Relaxed structures from a DFT study of Ti on Co's site in Co (P63/mmc)

They can include metastable forms and reference structures, such as a clean host or a free molecule. Learned potentials proposed many of the starting structures, and made any amorphous part.

A periodic cell (Co95Ti, net moment 158.2 μB), relaxed in RPBE:
96
Lattice="10.0649 0 0 -5.0325 8.7165 0 0 0 12.2159" pbc="T T T"
Co 2.562 1.449 1.013
Co 7.51 1.449 1.013
Ti 0.003 1.454 1.014
Co 5.036 1.451 1.013
Co 3.782 3.635 1.013
Co 6.29 3.635 1.013
Co -1.272 3.672 1.013
Co 1.278 3.672 1.013
Co -2.51 5.814 1.013
Co 0.004 5.821 1.013
Co 2.518 5.813 1.013
Co 5.036 5.808 1.013
Co -3.746 7.958 1.013
Co -1.247 7.987 1.013
Co 1.254 7.987 1.013
Co 3.753 7.957 1.013
Co 2.506 2.899 3.033
Co 5.036 2.906 3.05
Co 7.566 2.899 3.033
Co 3.777 5.086 3.05
Co 6.295 5.086 3.05
Co 5.036 7.281 3.033
Co 1.286 0.713 3.1
Co 3.783 0.726 3.053
Co 6.289 0.725 3.053
Co 8.786 0.713 3.1
Co 0.004 2.935 3.1
Co -1.255 5.092 3.053
Co 1.263 5.092 3.053
Co -2.508 7.262 3.053
Co 0.004 7.265 3.056
Co 2.515 7.261 3.053
Co 0.004 1.454 5.078
Co 2.526 1.458 5.097
Co 5.036 1.456 5.089
Co 7.546 1.458 5.097
Co -1.261 3.637 5.096
Co 1.268 3.637 5.096
Co 3.778 3.633 5.079
Co 6.294 3.633 5.078
Co -2.514 5.811 5.088
Co 0.004 5.811 5.088
Co 2.521 5.811 5.088
Co 5.036 5.812 5.079
Co -3.771 7.984 5.096
Co -1.255 7.992 5.088
Co 1.263 7.992 5.088
Co 3.778 7.984 5.097
Co 1.264 0.726 7.12
Co 3.78 0.725 7.12
Co 6.292 0.724 7.121
Co 8.809 0.726 7.121
Co 0.004 2.909 7.121
Co 2.522 2.908 7.12
Co 5.036 2.908 7.12
Co 7.55 2.908 7.121
Co -1.253 5.089 7.121
Co 1.26 5.089 7.121
Co 3.779 5.085 7.12
Co 6.293 5.085 7.121
Co -2.509 7.265 7.121
Co 0.004 7.265 7.12
Co 2.516 7.265 7.121
Co 5.036 7.262 7.121
Co 2.526 1.458 9.146
Co 7.546 1.458 9.146
Co -1.261 3.637 9.145
Co 1.268 3.637 9.146
Co -3.771 7.984 9.146
Co 3.778 7.984 9.146
Co 0.004 1.454 9.163
Co 5.036 1.456 9.154
Co 3.778 3.633 9.163
Co 6.294 3.633 9.163
Co -2.514 5.811 9.153
Co 0.004 5.811 9.154
Co 2.522 5.811 9.153
Co 5.036 5.812 9.163
Co -1.255 7.992 9.154
Co 1.262 7.992 9.154
Co 1.286 0.714 11.142
Co 8.786 0.714 11.142
Co 0.003 2.935 11.142
Co 3.783 0.726 11.188
Co 6.289 0.725 11.188
Co 2.506 2.899 11.208
Co 5.036 2.906 11.191
Co 7.566 2.899 11.208
Co -1.255 5.092 11.188
Co 1.262 5.092 11.188
Co 3.777 5.087 11.191
Co 6.295 5.087 11.192
Co -2.508 7.262 11.188
Co 0.004 7.265 11.186
Co 2.515 7.262 11.188
Co 5.036 7.281 11.208

A periodic cell (Co95Ti, net moment 153.2 μB), relaxed in RPBE:
96
Lattice="10.0649 0 0 -5.0325 8.7165 0 0 0 12.2159" pbc="T T T"
Co 2.558 1.449 1.018
Co 5.032 1.45 1.018
Co 7.507 1.449 1.018
Ti 0 1.453 1.018
Co 3.778 3.634 1.018
Co 6.287 3.634 1.018
Co -1.275 3.67 1.018
Co 1.275 3.67 1.018
Co -2.514 5.812 1.018
Co 0 5.819 1.018
Co 2.514 5.812 1.018
Co 5.032 5.807 1.018
Co -3.75 7.956 1.018
Co -1.251 7.986 1.018
Co 1.251 7.986 1.018
Co 3.75 7.956 1.018
Co 2.502 2.897 3.039
Co 7.563 2.897 3.039
Co 5.032 7.28 3.039
Co 1.283 0.712 3.105
Co 3.779 0.725 3.058
Co 6.286 0.725 3.058
Co 8.782 0.712 3.105
Co 0 2.934 3.105
Co 5.032 2.904 3.055
Co -1.259 5.09 3.058
Co 1.259 5.09 3.058
Co 3.773 5.085 3.055
Co 6.292 5.085 3.055
Co -2.512 7.26 3.058
Co 0 7.264 3.06
Co 2.512 7.26 3.058
Co 0 1.453 5.083
Co 2.522 1.456 5.102
Co 5.032 1.455 5.093
Co 7.542 1.456 5.102
Co -1.264 3.635 5.102
Co 1.264 3.635 5.102
Co 3.775 3.632 5.084
Co 6.29 3.632 5.084
Co -2.518 5.81 5.093
Co 0 5.81 5.093
Co 2.518 5.81 5.093
Co 5.032 5.811 5.084
Co -3.774 7.983 5.102
Co -1.259 7.991 5.093
Co 1.259 7.991 5.093
Co 3.774 7.983 5.102
Co 1.26 0.725 7.126
Co 3.776 0.723 7.126
Co 6.289 0.723 7.126
Co 8.805 0.725 7.126
Co 0 2.907 7.126
Co 2.518 2.907 7.126
Co 5.032 2.907 7.126
Co 7.547 2.907 7.126
Co -1.257 5.088 7.126
Co 1.257 5.088 7.126
Co 3.776 5.084 7.126
Co 6.289 5.084 7.126
Co -2.513 7.263 7.126
Co 0 7.264 7.126
Co 2.513 7.263 7.126
Co 5.032 7.261 7.126
Co 2.522 1.456 9.15
Co 7.542 1.456 9.15
Co -1.264 3.635 9.15
Co 1.264 3.635 9.15
Co -3.774 7.983 9.15
Co 3.774 7.983 9.15
Co 0 1.453 9.169
Co 5.032 1.455 9.159
Co 3.775 3.632 9.168
Co 6.29 3.632 9.168
Co -2.518 5.81 9.159
Co 0 5.81 9.159
Co 2.518 5.81 9.159
Co 5.032 5.811 9.168
Co -1.259 7.991 9.159
Co 1.259 7.991 9.159
Co 1.283 0.712 11.147
Co 8.782 0.712 11.147
Co 0 2.934 11.147
Co 3.779 0.725 11.194
Co 6.286 0.725 11.194
Co 2.502 2.897 11.213
Co 5.032 2.904 11.197
Co 7.563 2.897 11.213
Co -1.259 5.09 11.194
Co 1.259 5.09 11.194
Co 3.773 5.085 11.197
Co 6.292 5.085 11.197
Co -2.512 7.26 11.194
Co 0 7.264 11.192
Co 2.512 7.26 11.194
Co 5.032 7.28 11.213

A periodic cell (Co95Ti, net moment 146.4 μB), relaxed in PBEsol:
96
Lattice="9.825 0 0 -4.9125 8.5087 0 0 0 11.9028" pbc="T T T"
Ti 0 1.418 0.992
Co 2.495 1.416 0.992
Co 4.912 1.415 0.992
Co 7.33 1.416 0.992
Co 3.687 3.547 0.992
Co 6.138 3.547 0.992
Co -1.245 3.58 0.992
Co 1.245 3.58 0.992
Co -2.453 5.674 0.992
Co 0 5.678 0.992
Co 2.453 5.674 0.992
Co 4.912 5.669 0.992
Co -3.663 7.767 0.992
Co -1.223 7.797 0.992
Co 1.223 7.797 0.992
Co 3.663 7.767 0.992
Co 1.251 0.696 3.022
Co 3.689 0.708 2.98
Co 6.136 0.708 2.98
Co 8.573 0.696 3.022
Co 2.444 2.829 2.963
Co 4.912 2.835 2.976
Co 7.381 2.829 2.963
Co 0 2.863 3.022
Co -1.23 4.968 2.98
Co 1.23 4.968 2.98
Co 3.683 4.964 2.976
Co 6.142 4.964 2.976
Co -2.453 7.087 2.98
Co 0 7.091 2.979
Co 2.453 7.087 2.98
Co 4.912 7.105 2.963
Co 0 1.418 4.952
Co 2.462 1.421 4.971
Co 4.912 1.42 4.962
Co 7.363 1.421 4.971
Co -1.234 3.549 4.971
Co 1.234 3.549 4.971
Co 3.684 3.545 4.954
Co 6.141 3.545 4.954
Co -2.458 5.671 4.962
Co 0 5.672 4.962
Co 2.458 5.671 4.962
Co 4.912 5.672 4.954
Co -3.684 7.793 4.971
Co -1.229 7.8 4.962
Co 1.229 7.8 4.962
Co 3.684 7.793 4.971
Co 1.229 0.709 6.943
Co 3.686 0.707 6.943
Co 6.139 0.707 6.943
Co 8.596 0.709 6.943
Co 0 2.837 6.943
Co 2.458 2.837 6.943
Co 4.912 2.838 6.943
Co 7.367 2.837 6.943
Co -1.227 4.966 6.943
Co 1.227 4.966 6.943
Co 3.686 4.963 6.943
Co 6.139 4.963 6.943
Co -2.453 7.09 6.943
Co 0 7.091 6.943
Co 2.453 7.09 6.943
Co 4.912 7.088 6.943
Co 0 1.418 8.934
Co 2.462 1.421 8.916
Co 4.912 1.42 8.925
Co 7.363 1.421 8.916
Co -1.234 3.549 8.916
Co 1.234 3.549 8.916
Co 3.684 3.545 8.933
Co 6.141 3.545 8.933
Co -2.458 5.671 8.925
Co 0 5.672 8.925
Co 2.458 5.671 8.925
Co 4.912 5.672 8.933
Co -3.684 7.793 8.916
Co -1.229 7.8 8.925
Co 1.229 7.8 8.925
Co 3.684 7.793 8.916
Co 1.251 0.696 10.865
Co 3.689 0.708 10.907
Co 6.136 0.708 10.907
Co 8.573 0.696 10.865
Co 2.444 2.829 10.923
Co 4.912 2.835 10.91
Co 7.381 2.829 10.923
Co 0 2.863 10.865
Co -1.23 4.968 10.907
Co 1.23 4.968 10.907
Co 3.683 4.964 10.91
Co 6.142 4.964 10.91
Co -2.453 7.087 10.907
Co 0 7.091 10.907
Co 2.453 7.087 10.907
Co 4.912 7.105 10.923
